Relaxed point defects in MgHg2Cd2Te5 (I-4m2)

Each is one defect in a periodic cell, named by the atoms that it adds and removes. Nearby atoms may have rearranged, and its site needn't be the most stable one. Unless it was free, the lattice is the bulk crystal's, which may come from another functional.

One interstitial K atom (Cd16Hg16KMg8Te40), relaxed in r2SCAN+rVV10 with the lattice free:
81
Lattice="-9.2399 -0.0003 -0.0002 -0.0003 -9.2124 -0.005 0.0006 0.0171 32.6683" pbc="T T T"
Te -4.505 -6.879 1.46
Te -0.059 -6.879 1.459
Te -4.546 -2.267 1.529
Te -0.018 -2.267 1.529
Cd -6.902 -6.852 2.906
Cd -6.902 -2.331 3.078
Cd -2.282 -6.92 3.236
Cd -2.282 -2.228 3.249
Te -6.902 -9.135 4.571
Te -6.901 -4.657 4.659
Te -2.282 -4.581 4.826
Te -2.281 -9.174 4.929
Hg -8.963 -9 6.419
Hg -4.837 -8.996 6.415
Hg -9.122 -4.694 6.369
Hg -4.682 -4.694 6.37
Te -8.904 -2.295 7.968
Te -4.899 -2.293 7.966
Te -4.465 -6.819 8.218
Te -0.099 -6.818 8.218
K -2.281 -0.165 8.484
Hg -2.282 -3.461 8.581
Hg -6.902 -6.851 9.538
Hg -6.899 -2.258 10.032
Hg -2.28 -6.885 11.098
Te -6.9 -9.067 11.471
Te -6.901 -4.651 11.472
Te -2.281 -4.251 11.527
Te -2.28 -0.274 11.732
Cd -9.12 -9.165 13.227
Cd -4.681 -9.164 13.227
Cd -9.163 -4.508 13.157
Cd -4.638 -4.509 13.157
Te -9.208 -6.822 14.799
Te -4.594 -6.822 14.8
Te -9.167 -2.257 14.861
Te -4.633 -2.257 14.86
Mg -6.901 -6.832 16.383
Mg -2.28 -6.847 16.374
Mg -2.281 -2.245 16.375
Mg -6.9 -2.261 16.473
Te -2.281 -9.153 17.934
Te -2.281 -4.547 17.945
Te -6.901 -9.131 17.962
Te -6.901 -4.571 18.003
Cd -9.22 -9.149 19.592
Cd -4.582 -9.148 19.592
Cd -9.231 -4.553 19.614
Cd -4.57 -4.553 19.614
Te -9.23 -6.857 21.23
Te -4.571 -6.857 21.231
Te -9.217 -2.24 21.223
Te -4.584 -2.24 21.222
Hg -6.901 -6.851 22.833
Hg -2.281 -6.863 22.901
Hg -6.9 -2.249 22.855
Hg -2.281 -2.237 22.871
Te -6.901 -9.152 24.475
Te -2.281 -9.164 24.523
Te -6.901 -4.556 24.48
Te -2.281 -4.544 24.505
Hg -9.189 -9.153 26.124
Hg -4.613 -9.152 26.124
Hg -9.201 -4.557 26.117
Hg -4.6 -4.557 26.118
Te -9.198 -6.853 27.773
Te -4.604 -6.853 27.773
Te -9.19 -2.252 27.761
Te -4.612 -2.252 27.761
Cd -2.281 -2.247 29.336
Cd -2.281 -6.861 29.372
Cd -6.901 -6.849 29.415
Cd -6.901 -2.259 29.41
Te -2.281 -9.176 30.998
Te -2.281 -4.54 30.991
Te -6.901 -9.165 31.051
Te -6.901 -4.551 31.076
Mg -9.231 -9.18 32.58
Mg -4.571 -9.179 32.58
Mg -4.555 -4.537 32.59
Mg -0.007 -4.536 32.59
